Relaxed structures from a DFT study of these cases:
- interstitial Cl in TiSi2 (Cmcm)
- off-center Cl on Ti's site in TiSi2 (Cmcm)
- Cl on Si's site in TiSi2 (Cmcm)

They can include metastable forms and reference structures, such as a clean host or a free molecule. Learned potentials proposed many of the starting structures, and made any amorphous part.

A periodic cell (ClSi144Ti72), relaxed in r2SCAN:
217
Lattice="-10.5825 0 -10.6963 10.5825 0 -10.6963 10.5825 -13.5139 0" pbc="T T T"
Si 1.818 -3.278 -20.501
Ti 7.055 -12.126 -18.724
Ti 10.581 -12.121 -18.722
Si 8.819 -10.137 -18.724
Si 3.518 -7.509 -18.745
Si 7.058 -7.537 -18.725
Ti 5.333 -5.334 -18.694
Si 0.017 -3.383 -18.681
Si 3.566 -3.309 -18.694
Si -1.762 -0.793 -18.715
Si 1.765 -0.784 -18.718
Ti 1.91 -5.236 -18.529
Ti 5.28 -8.161 -16.962
Ti 8.82 -8.157 -16.951
Si 8.818 -12.722 -16.939
Si 12.346 -12.715 -16.934
Si 7.05 -10.148 -16.949
Si 10.584 -10.145 -16.941
Si 3.585 -5.989 -16.903
Si 7.067 -5.969 -16.935
Si 5.306 -3.351 -16.925
Si -1.762 -3.315 -16.886
Si 1.782 -3.31 -16.897
Ti 0.004 -1.358 -16.924
Ti 3.542 -1.345 -16.921
Ti 3.524 -12.118 -15.162
Ti 7.048 -12.124 -15.165
Ti 10.581 -12.124 -15.157
Si 5.279 -10.14 -15.171
Si 8.811 -10.149 -15.172
Si 3.518 -7.566 -15.154
Si 7.024 -7.593 -15.201
Si 10.587 -7.563 -15.181
Ti -1.759 -5.355 -15.151
Ti 1.779 -5.35 -15.158
Ti 8.823 -5.355 -15.155
Ti 5.284 -5.346 -15.166
Si 7.055 -3.357 -15.161
Si -5.288 -0.78 -15.159
Ti 14.107 -12.118 -15.144
Si 12.341 -10.132 -15.145
Si 0.005 -7.563 -15.125
Si -3.527 -3.357 -15.145
Si 0.012 -3.363 -15.139
Si 3.539 -3.347 -15.144
Si -1.762 -0.782 -15.15
Si 1.767 -0.779 -15.146
Si 5.294 -0.78 -15.147
Si 6.968 -6.026 -13.455
Si 5.289 -12.712 -13.379
Si 8.813 -12.724 -13.376
Si 12.343 -12.726 -13.367
Si 15.871 -12.721 -13.363
Si 3.519 -10.151 -13.376
Si 7.036 -10.163 -13.386
Si 10.568 -10.157 -13.377
Si 14.099 -10.146 -13.356
Ti 1.765 -8.157 -13.361
Ti 5.273 -8.17 -13.384
Ti 8.775 -8.186 -13.432
Ti 12.33 -8.165 -13.355
Si 0.008 -5.967 -13.366
Si 3.528 -5.978 -13.375
Si 10.612 -6.024 -13.389
Si -5.276 -3.351 -13.381
Si -1.756 -3.373 -13.368
Si 1.772 -3.374 -13.365
Si 5.291 -3.369 -13.375
Si 8.821 -3.315 -13.42
Ti -3.523 -1.378 -13.371
Ti 0.003 -1.39 -13.364
Ti 3.531 -1.384 -13.363
Ti 7.052 -1.364 -13.378
Ti 8.716 -5.35 -11.9
Ti 12.493 -5.236 -11.778
Si 10.44 -7.676 -11.654
Ti -0.002 -12.121 -11.584
Ti 3.525 -12.118 -11.589
Ti 7.048 -12.135 -11.595
Ti 10.57 -12.15 -11.599
Ti 14.109 -12.14 -11.586
Ti 17.637 -12.126 -11.582
Si 8.795 -10.167 -11.613
Si 12.325 -10.172 -11.587
Si -1.764 -10.137 -11.582
Si 1.764 -10.134 -11.585
Si 5.282 -10.138 -11.595
Si 15.865 -10.143 -11.579
Si -3.524 -7.537 -11.581
Si 0.004 -7.54 -11.582
Si 3.529 -7.543 -11.585
Si 7.021 -7.549 -11.624
Si 14.1 -7.509 -11.561
Ti -1.756 -5.356 -11.586
Ti 1.776 -5.359 -11.587
Ti 5.301 -5.36 -11.598
Ti -5.249 -5.334 -11.612
Si -3.512 -3.354 -11.59
Si 0.009 -3.371 -11.586
Si 3.538 -3.372 -11.586
Si 7.057 -3.364 -11.622
Si 10.6 -3.383 -11.626
Si -7.016 -3.309 -11.612
Si -8.817 -0.784 -11.588
Si -5.28 -0.77 -11.593
Si -1.761 -0.792 -11.591
Si 1.767 -0.795 -11.586
Si 5.297 -0.792 -11.584
Si 8.82 -0.793 -11.591
Si 1.763 -12.72 -9.805
Si 5.291 -12.713 -9.805
Si 8.812 -12.737 -9.805
Si 12.341 -12.731 -9.805
Si 15.874 -12.731 -9.805
Si 19.4 -12.73 -9.805
Si 7.03 -10.173 -9.805
Si 10.54 -10.213 -9.805
Si 14.103 -10.163 -9.805
Si 0.001 -10.143 -9.805
Si 3.527 -10.144 -9.805
Si 17.635 -10.144 -9.805
Ti 12.246 -8.288 -9.805
Ti -1.763 -8.153 -9.805
Ti 1.769 -8.154 -9.805
Ti 5.304 -8.161 -9.805
Ti 8.747 -8.248 -9.805
Ti 15.869 -8.154 -9.805
Si -3.511 -5.962 -9.805
Si 0.009 -5.964 -9.805
Si 3.545 -5.966 -9.805
Si 7.101 -5.951 -9.805
Cl 11.671 -6.038 -9.805
Si 14.264 -5.864 -9.805
Si 9.556 -5.844 -9.805
Si 8.839 -3.472 -9.805
Si -5.273 -3.356 -9.805
Si -1.755 -3.376 -9.805
Si 1.773 -3.381 -9.805
Si 5.308 -3.386 -9.805
Ti -3.52 -1.382 -9.805
Ti 0.003 -1.394 -9.805
Ti 3.534 -1.396 -9.805
Ti 7.062 -1.411 -9.805
Ti 10.572 -1.406 -9.805
Ti -7.033 -1.346 -9.805
Ti 3.525 -12.118 -8.021
Ti 7.048 -12.135 -8.015
Ti 10.57 -12.15 -8.011
Ti 14.109 -12.14 -8.024
Si 8.795 -10.167 -7.997
Si 12.325 -10.172 -8.022
Si 1.764 -10.134 -8.025
Si 5.282 -10.138 -8.015
Si 15.865 -10.143 -8.031
Si 10.44 -7.676 -7.956
Si 0.004 -7.54 -8.028
Si 3.529 -7.543 -8.025
Si 7.021 -7.549 -7.986
Ti -1.756 -5.356 -8.024
Ti 1.776 -5.359 -8.023
Ti 5.301 -5.36 -8.012
Si -3.512 -3.354 -8.02
Si 0.009 -3.371 -8.024
Si 3.538 -3.372 -8.024
Si 7.057 -3.364 -7.988
Si -5.28 -0.77 -8.017
Si -1.761 -0.792 -8.019
Si 1.767 -0.795 -8.024
Si 5.297 -0.792 -8.026
Ti 8.716 -5.35 -7.71
Si 14.099 -10.146 -6.254
Ti 12.33 -8.165 -6.255
Si 5.289 -12.712 -6.231
Si 8.813 -12.724 -6.234
Si 12.343 -12.726 -6.243
Si 15.871 -12.721 -6.247
Si 3.519 -10.151 -6.234
Si 7.036 -10.163 -6.223
Si 10.568 -10.157 -6.232
Ti 1.765 -8.157 -6.248
Ti 5.273 -8.17 -6.226
Ti 8.775 -8.186 -6.177
Si 0.008 -5.967 -6.244
Si 3.528 -5.978 -6.235
Si 6.968 -6.026 -6.155
Si 10.612 -6.024 -6.221
Si -1.756 -3.373 -6.242
Si 1.772 -3.374 -6.245
Si 5.291 -3.369 -6.234
Ti -3.523 -1.378 -6.239
Ti 0.003 -1.39 -6.246
Ti 3.531 -1.384 -6.247
Ti 7.052 -1.364 -6.232
Ti 10.581 -12.124 -4.453
Si 12.341 -10.132 -4.464
Si 3.518 -7.566 -4.456
Ti 1.779 -5.35 -4.452
Si 0.012 -3.363 -4.471
Si 3.539 -3.347 -4.465
Si -1.762 -0.782 -4.46
Si 1.767 -0.779 -4.464
Ti 7.048 -12.124 -4.445
Si 5.279 -10.14 -4.439
Si 8.811 -10.149 -4.438
Si 7.024 -7.593 -4.409
Ti 5.284 -5.346 -4.444
Si 8.818 -12.722 -2.671
Si 12.346 -12.715 -2.675
Si 7.05 -10.148 -2.661
Si 10.584 -10.145 -2.669
Ti 8.82 -8.157 -2.659
Si 3.585 -5.989 -2.707
Si 7.067 -5.969 -2.675
Si 1.782 -3.31 -2.712
Ti 0.004 -1.358 -2.686
Ti 3.542 -1.345 -2.689
Ti 5.28 -8.161 -2.648

A periodic cell (ClSi144Ti71), relaxed in r2SCAN:
216
Lattice="-10.5825 0 -10.6963 10.5825 0 -10.6963 10.5825 -13.5139 0" pbc="T T T"
Ti 7.058 -12.124 -18.719
Ti 10.585 -12.132 -18.719
Si 5.294 -10.129 -18.719
Si 8.821 -10.138 -18.719
Si 7.056 -7.551 -18.719
Si 3.514 -7.468 -18.719
Ti 5.311 -5.35 -18.719
Cl 1.764 -4.56 -18.719
Si 3.752 -3.252 -18.719
Si -1.774 -0.807 -18.719
Si 1.764 -0.803 -18.719
Si 8.82 -12.735 -16.937
Si 12.346 -12.742 -16.934
Si 3.531 -10.128 -16.941
Si 7.056 -10.141 -16.935
Si 10.584 -10.147 -16.936
Ti 5.303 -8.155 -16.939
Ti 8.823 -8.158 -16.938
Si 7.056 -5.98 -16.932
Si 3.495 -5.945 -16.923
Si 5.328 -3.404 -16.883
Ti -0.001 -1.426 -16.924
Ti 3.529 -1.426 -16.924
Si 1.764 -3.307 -16.693
Ti 3.527 -12.113 -15.158
Ti 7.056 -12.12 -15.152
Ti 10.585 -12.129 -15.153
Ti 14.108 -12.129 -15.153
Si 1.764 -10.12 -15.162
Si 5.293 -10.128 -15.153
Si 8.82 -10.137 -15.154
Si 12.346 -10.136 -15.151
Si 7.057 -7.556 -15.151
Si 10.584 -7.554 -15.159
Si -0.013 -7.526 -15.152
Si 3.541 -7.526 -15.152
Ti 8.816 -5.365 -15.161
Si -5.291 -0.776 -15.159
Ti -1.78 -5.375 -15.129
Ti 5.307 -5.375 -15.129
Ti 1.764 -5.344 -15.096
Si -3.539 -3.367 -15.146
Si -0.05 -3.381 -15.092
Si 3.578 -3.381 -15.092
Si 7.067 -3.367 -15.146
Si -1.768 -0.788 -15.144
Si 1.764 -0.804 -15.132
Si 5.295 -0.788 -15.144
Si 5.291 -12.716 -13.372
Si 8.819 -12.716 -13.369
Si 12.346 -12.721 -13.363
Si 15.874 -12.716 -13.369
Si 3.526 -10.14 -13.375
Si 7.055 -10.144 -13.37
Si 10.584 -10.14 -13.366
Si 14.108 -10.14 -13.366
Ti 5.293 -8.158 -13.364
Ti 8.818 -8.158 -13.377
Ti 1.764 -8.148 -13.369
Ti 12.346 -8.148 -13.372
Si -0.011 -5.977 -13.352
Si 3.538 -5.977 -13.352
Si 7.055 -5.977 -13.37
Si 10.572 -5.977 -13.388
Si 8.809 -3.376 -13.391
Ti -3.528 -1.387 -13.37
Ti 7.055 -1.387 -13.37
Si -1.774 -3.376 -13.35
Si 1.764 -3.361 -13.349
Si 5.301 -3.376 -13.35
Ti -0.01 -1.384 -13.346
Ti 3.537 -1.384 -13.346
Ti 0.002 -12.129 -11.588
Ti 3.525 -12.129 -11.588
Ti 7.054 -12.12 -11.588
Ti 10.583 -12.113 -11.583
Ti 14.11 -12.113 -11.583
Ti 17.638 -12.12 -11.588
Si 1.764 -10.136 -11.589
Si 5.29 -10.137 -11.587
Si 8.818 -10.128 -11.587
Si 12.346 -10.12 -11.579
Si 15.875 -10.128 -11.587
Si -3.526 -7.556 -11.589
Si 0.001 -7.554 -11.582
Si 3.526 -7.554 -11.582
Si 7.053 -7.556 -11.589
Si 10.569 -7.526 -11.588
Si 14.123 -7.526 -11.588
Ti -5.275 -5.375 -11.612
Ti -1.766 -5.365 -11.579
Ti 1.764 -5.359 -11.584
Ti 5.294 -5.365 -11.579
Ti 8.803 -5.375 -11.612
Ti 12.346 -5.344 -11.645
Si -3.516 -3.367 -11.595
Si -0.001 -3.369 -11.573
Si 3.528 -3.369 -11.573
Si 7.043 -3.367 -11.595
Si 10.532 -3.381 -11.648
Si -8.819 -0.804 -11.608
Si -5.287 -0.788 -11.597
Si -1.764 -0.776 -11.582
Si 1.764 -0.778 -11.576
Si 5.291 -0.776 -11.582
Si 8.815 -0.788 -11.597
Si 12.346 -3.307 -10.048
Si -5.255 -3.404 -9.858
Si 8.782 -3.404 -9.858
Si 1.764 -12.742 -9.807
Si 5.29 -12.735 -9.803
Si 8.82 -12.717 -9.803
Si 12.346 -12.711 -9.802
Si 15.873 -12.717 -9.803
Si 19.402 -12.735 -9.803
Si 0.002 -10.147 -9.805
Si 3.526 -10.147 -9.805
Si 7.054 -10.141 -9.806
Si 10.579 -10.128 -9.8
Si 14.113 -10.128 -9.8
Si 17.638 -10.141 -9.806
Ti -1.76 -8.158 -9.802
Ti 1.764 -8.157 -9.801
Ti 5.287 -8.158 -9.802
Ti 8.807 -8.155 -9.802
Ti 15.885 -8.155 -9.802
Ti 12.346 -8.139 -9.819
Si -3.527 -5.98 -9.809
Si 0 -5.971 -9.803
Si 3.527 -5.971 -9.803
Si 7.054 -5.98 -9.809
Si 10.615 -5.945 -9.818
Si 14.078 -5.945 -9.818
Si -1.76 -3.38 -9.8
Si 1.764 -3.378 -9.798
Si 5.287 -3.38 -9.8
Ti -7.054 -1.426 -9.817
Ti -3.515 -1.389 -9.813
Ti 0.001 -1.388 -9.8
Ti 3.527 -1.388 -9.8
Ti 7.042 -1.389 -9.813
Ti 10.581 -1.426 -9.817
Ti 3.525 -12.132 -8.022
Ti 7.052 -12.124 -8.022
Ti 10.583 -12.115 -8.022
Ti 14.109 -12.115 -8.022
Si 1.764 -10.142 -8.022
Si 5.289 -10.138 -8.022
Si 8.816 -10.129 -8.022
Si 12.346 -10.112 -8.022
Si 7.054 -7.551 -8.022
Si 0 -7.546 -8.022
Si 3.528 -7.546 -8.022
Si 10.596 -7.468 -8.022
Ti -1.767 -5.36 -8.022
Ti 1.764 -5.361 -8.022
Ti 5.295 -5.36 -8.022
Ti 8.799 -5.35 -8.022
Si -3.53 -3.362 -8.022
Si 0 -3.371 -8.022
Si 3.528 -3.371 -8.022
Si 7.058 -3.362 -8.022
Si 10.358 -3.252 -8.022
Si -5.281 -0.807 -8.022
Si -1.761 -0.78 -8.022
Si 1.764 -0.778 -8.022
Si 5.288 -0.78 -8.022
Si 5.29 -12.735 -6.241
Si 8.82 -12.717 -6.241
Si 12.346 -12.711 -6.243
Si 15.873 -12.717 -6.241
Si 3.526 -10.147 -6.239
Si 7.054 -10.141 -6.238
Si 10.579 -10.128 -6.245
Ti 1.764 -8.157 -6.243
Ti 5.287 -8.158 -6.242
Ti 8.807 -8.155 -6.243
Ti 12.346 -8.139 -6.225
Si 0 -5.971 -6.242
Si 3.527 -5.971 -6.242
Si 7.054 -5.98 -6.235
Si 10.615 -5.945 -6.227
Si -1.76 -3.38 -6.244
Si 1.764 -3.378 -6.246
Si 5.287 -3.38 -6.244
Si 8.782 -3.404 -6.187
Ti -3.515 -1.389 -6.231
Ti 0.001 -1.388 -6.245
Ti 3.527 -1.388 -6.245
Ti 7.042 -1.389 -6.231
Ti 7.054 -12.12 -4.456
Ti 10.583 -12.113 -4.461
Si 5.29 -10.137 -4.457
Si 8.818 -10.128 -4.457
Si 3.526 -7.554 -4.463
Si 7.053 -7.556 -4.455
Ti 1.764 -5.359 -4.461
Ti 5.294 -5.365 -4.465
Si -0.001 -3.369 -4.472
Si 3.528 -3.369 -4.472
Si -1.764 -0.776 -4.462
Si 1.764 -0.778 -4.468
Si 8.819 -12.716 -2.676
Si 12.346 -12.721 -2.681
Si 7.055 -10.144 -2.674
Si 10.584 -10.14 -2.678
Ti 5.293 -8.158 -2.681
Ti 8.818 -8.158 -2.668
Si 3.538 -5.977 -2.692
Si 7.055 -5.977 -2.674
Si 1.764 -3.361 -2.696
Si 5.301 -3.376 -2.695
Ti -0.01 -1.384 -2.699
Ti 3.537 -1.384 -2.699
Si 3.578 -3.381 -0.952
Si 8.82 -10.137 -0.891

A periodic cell (ClSi143Ti72), relaxed in r2SCAN:
216
Lattice="-10.5825 0 -10.6963 10.5825 0 -10.6963 10.5825 -13.5139 0" pbc="T T T"
Si 7.06 -10.139 -20.5
Ti 7.066 -12.12 -18.719
Ti 10.584 -12.039 -18.719
Si 5.296 -10.135 -18.719
Si 8.824 -10.118 -18.719
Si 3.532 -7.568 -18.719
Si 7.058 -7.547 -18.719
Ti 1.764 -5.425 -18.719
Ti 5.3 -5.392 -18.719
Si 3.544 -3.466 -18.719
Cl 1.764 -1.001 -18.719
Si -1.736 -0.784 -18.719
Si 8.827 -12.721 -16.937
Si 12.346 -12.462 -16.883
Si 7.06 -10.139 -16.937
Si 10.582 -10.107 -16.931
Ti 5.297 -8.158 -16.936
Ti 8.818 -8.138 -16.933
Si 3.534 -5.987 -16.935
Si 7.059 -5.972 -16.933
Si 1.764 -3.471 -16.925
Si 5.292 -3.402 -16.932
Ti 0.008 -1.462 -16.938
Ti 3.519 -1.462 -16.938
Ti 3.529 -12.121 -15.155
Ti 7.059 -12.121 -15.154
Si 5.294 -10.132 -15.156
Si 8.817 -10.123 -15.15
Si -0.005 -7.557 -15.153
Si 3.532 -7.557 -15.153
Si 7.056 -7.548 -15.152
Ti 8.818 -5.36 -15.15
Si -0.004 -3.39 -15.154
Si 3.532 -3.39 -15.154
Si 7.056 -3.378 -15.151
Si -5.292 -0.792 -15.151
Si -1.76 -0.779 -15.156
Si 5.287 -0.779 -15.156
Si 1.764 -0.71 -15.207
Ti 10.574 -12.097 -15.136
Ti 14.118 -12.097 -15.136
Si 12.346 -10.106 -15.145
Si 10.582 -7.537 -15.149
Ti -1.769 -5.376 -15.149
Ti 1.764 -5.389 -15.15
Ti 5.296 -5.376 -15.149
Si 5.294 -12.726 -13.376
Si 8.816 -12.726 -13.365
Si 12.346 -12.726 -13.36
Si 15.877 -12.726 -13.365
Si 3.529 -10.131 -13.377
Si 7.055 -10.14 -13.37
Si 10.581 -10.131 -13.364
Si 14.111 -10.131 -13.364
Ti 5.293 -8.151 -13.372
Ti 8.817 -8.151 -13.369
Ti 1.764 -8.142 -13.379
Ti 12.346 -8.142 -13.362
Si -0.003 -5.969 -13.373
Si 3.53 -5.969 -13.373
Si 7.055 -5.97 -13.37
Si 10.58 -5.969 -13.368
Si -1.763 -3.385 -13.372
Si 1.764 -3.384 -13.381
Si 5.291 -3.385 -13.372
Si 8.819 -3.385 -13.368
Ti -3.528 -1.397 -13.37
Ti 0.006 -1.392 -13.392
Ti 3.521 -1.392 -13.392
Ti 7.055 -1.397 -13.37
Ti -0.008 -12.097 -11.605
Ti 3.536 -12.097 -11.605
Ti 7.051 -12.121 -11.586
Ti 10.581 -12.121 -11.585
Ti 14.112 -12.121 -11.585
Ti 17.641 -12.121 -11.586
Si -1.766 -10.123 -11.59
Si 1.764 -10.106 -11.595
Si 5.293 -10.123 -11.59
Si 8.816 -10.132 -11.585
Si 12.346 -10.132 -11.585
Si 15.877 -10.132 -11.585
Si 10.578 -7.557 -11.588
Si 14.115 -7.557 -11.588
Si -3.526 -7.548 -11.589
Si -0.001 -7.537 -11.591
Si 3.528 -7.537 -11.591
Si 7.054 -7.548 -11.589
Ti -5.286 -5.376 -11.591
Ti -1.764 -5.36 -11.59
Ti 1.764 -5.356 -11.591
Ti 5.292 -5.36 -11.59
Ti 8.814 -5.376 -11.591
Ti 12.346 -5.389 -11.591
Si -3.527 -3.378 -11.589
Si 0.001 -3.371 -11.592
Si 3.527 -3.371 -11.592
Si 7.054 -3.378 -11.589
Si 10.578 -3.39 -11.587
Si -5.295 -0.779 -11.585
Si -1.763 -0.792 -11.59
Si 1.764 -0.791 -11.591
Si 5.291 -0.792 -11.59
Si 8.823 -0.779 -11.585
Si -8.819 -0.71 -11.534
Si 1.764 -12.462 -9.858
Si 5.283 -12.721 -9.803
Si 8.812 -12.731 -9.805
Si 12.346 -12.728 -9.805
Si 15.88 -12.731 -9.805
Si 19.41 -12.721 -9.803
Si 0 -10.107 -9.81
Si 3.528 -10.107 -9.81
Si 7.05 -10.139 -9.804
Si 10.58 -10.144 -9.803
Si 14.112 -10.144 -9.803
Ti 8.813 -8.158 -9.805
Ti 12.346 -8.162 -9.805
Ti 15.879 -8.158 -9.805
Ti -1.765 -8.138 -9.808
Ti 1.764 -8.122 -9.815
Ti 5.292 -8.138 -9.808
Si -3.523 -5.972 -9.808
Si -0.001 -5.957 -9.808
Si 3.528 -5.957 -9.808
Si 7.051 -5.972 -9.808
Si 10.576 -5.987 -9.806
Si 14.117 -5.987 -9.806
Si 12.346 -3.471 -9.816
Si -5.291 -3.402 -9.809
Si -1.765 -3.383 -9.806
Si 1.764 -3.38 -9.807
Si 5.293 -3.383 -9.806
Si 8.818 -3.402 -9.809
Ti -7.063 -1.462 -9.803
Ti 10.591 -1.462 -9.803
Ti -3.542 -1.401 -9.804
Ti -0.003 -1.395 -9.805
Ti 3.53 -1.395 -9.805
Ti 7.07 -1.401 -9.804
Ti 7.044 -12.12 -8.022
Ti 10.578 -12.124 -8.022
Ti 14.115 -12.124 -8.022
Ti 3.526 -12.039 -8.022
Si 1.764 -10.066 -8.022
Si 5.286 -10.118 -8.022
Si 8.814 -10.135 -8.022
Si 12.346 -10.138 -8.022
Si 10.578 -7.568 -8.022
Si 0 -7.531 -8.022
Si 3.528 -7.531 -8.022
Si 7.052 -7.547 -8.022
Ti -1.764 -5.361 -8.022
Ti 1.764 -5.357 -8.022
Ti 5.291 -5.361 -8.022
Ti 8.81 -5.392 -8.022
Si 10.566 -3.466 -8.022
Si -3.531 -3.382 -8.022
Si -0.001 -3.372 -8.022
Si 3.528 -3.372 -8.022
Si 7.059 -3.382 -8.022
Si -5.319 -0.784 -8.022
Si -1.774 -0.791 -8.022
Si 1.764 -0.789 -8.022
Si 5.301 -0.791 -8.022
Si 5.283 -12.721 -6.241
Si 8.812 -12.731 -6.239
Si 12.346 -12.728 -6.24
Si 15.88 -12.731 -6.239
Si 3.528 -10.107 -6.235
Si 7.05 -10.139 -6.24
Si 10.58 -10.144 -6.241
Si 14.112 -10.144 -6.241
Ti 8.813 -8.158 -6.24
Ti 12.346 -8.162 -6.24
Ti 1.764 -8.122 -6.229
Ti 5.292 -8.138 -6.237
Si -0.001 -5.957 -6.236
Si 3.528 -5.957 -6.236
Si 7.051 -5.972 -6.237
Si 10.576 -5.987 -6.238
Si -1.765 -3.383 -6.239
Si 1.764 -3.38 -6.237
Si 5.293 -3.383 -6.239
Si 8.818 -3.402 -6.236
Ti -3.542 -1.401 -6.24
Ti -0.003 -1.395 -6.239
Ti 3.53 -1.395 -6.239
Ti 7.07 -1.401 -6.24
Ti 7.051 -12.121 -4.458
Ti 10.581 -12.121 -4.459
Si 5.293 -10.123 -4.454
Si 8.816 -10.132 -4.459
Si 12.346 -10.132 -4.46
Si 3.528 -7.537 -4.453
Si 7.054 -7.548 -4.456
Ti 1.764 -5.356 -4.454
Ti 5.292 -5.36 -4.454
Si 0.001 -3.371 -4.452
Si 3.527 -3.371 -4.452
Si 7.054 -3.378 -4.455
Si -1.763 -0.792 -4.455
Si 1.764 -0.791 -4.454
Si 8.816 -12.726 -2.679
Si 12.346 -12.726 -2.684
Si 7.055 -10.14 -2.674
Si 10.581 -10.131 -2.681
Ti 5.293 -8.151 -2.673
Ti 8.817 -8.151 -2.675
Si 3.53 -5.969 -2.671
Si 7.055 -5.97 -2.674
Si 1.764 -3.384 -2.664
Si 5.291 -3.385 -2.672
Ti 0.006 -1.392 -2.652
Ti 3.521 -1.392 -2.652
Si 3.532 -3.39 -0.891
